Relaxed point defects in NaKBiS2 (P-1)

Each is one defect in a periodic cell, named by the atoms that it adds and removes. Nearby atoms may have rearranged, and its site needn't be the most stable one. Unless it was free, the lattice is the bulk crystal's, which may come from another functional.

One Bi vacancy (Bi11K12Na12S24, net moment 1 μB), relaxed in r2SCAN+rVV10:
59
Lattice="-4.3678 -3.2088 10.6287 11.1535 1.9639 5.2661 15.606 15.2807 5.2391" pbc="T T T"
Na 3.7 3.568 1.448
K 6.475 6.174 2.414
S 4.717 3.974 3.996
Na 9.776 5.171 4.177
S 7.791 7.045 5.015
Bi 1.691 0.954 5.088
Bi 12.529 8.006 5.3
S 8.99 3.019 5.584
S 10.701 9.774 5.702
Bi 4.372 2.2 5.774
Na 6.294 5.08 6.21
Na 17.22 12.343 6.698
S 14.426 12.816 7.057
S 1.714 -0.369 7.229
S 12.251 6.325 7.166
K 19.687 14.875 7.589
K 7.424 1.317 7.652
K 9.498 7.662 7.682
K 10.284 4.059 8.152
K 12.262 10.821 8.218
S 7.47 5.42 8.651
S 18.062 12.766 9.277
Na 15.294 13.582 9.629
Na 13.225 7.017 9.695
Na 2.745 0.374 9.821
S 21.425 15.576 10.218
Bi 4.921 3.126 10.339
S 10.913 8.864 10.27
S 8.854 2.158 10.402
Bi 15.126 9.901 10.353
S 1.124 -1.61 11.02
Bi 7.653 4.325 10.977
S 11.707 5.114 10.954
Bi 17.802 11.076 11.146
S 13.706 11.857 11.108
Na 6.996 0.328 11.194
Na 9.479 6.979 11.624
Na 19.904 13.752 11.672
S 4.54 1.354 12.128
S 15.021 8.321 12.306
K 12.433 9.746 13.037
K 10.381 3.377 13.073
K 13.113 6.101 13.581
K 2.832 -0.876 13.661
K 5.063 5.658 13.657
K 14.662 13.195 13.824
S 7.425 3.401 13.912
S 10.315 7.618 14.195
S 20.94 14.458 14.296
Na 7.624 8.363 14.668
Na 16.352 8.671 14.808
Bi 18.008 11.69 15.34
Bi 10.358 11.024 15.597
S 11.67 4.257 15.735
S 12.858 11.473 15.832
Bi 20.692 12.824 16.206
S 14.602 7.056 16.276
Bi 10.843 6.624 16.431
S 17.856 9.942 17.181
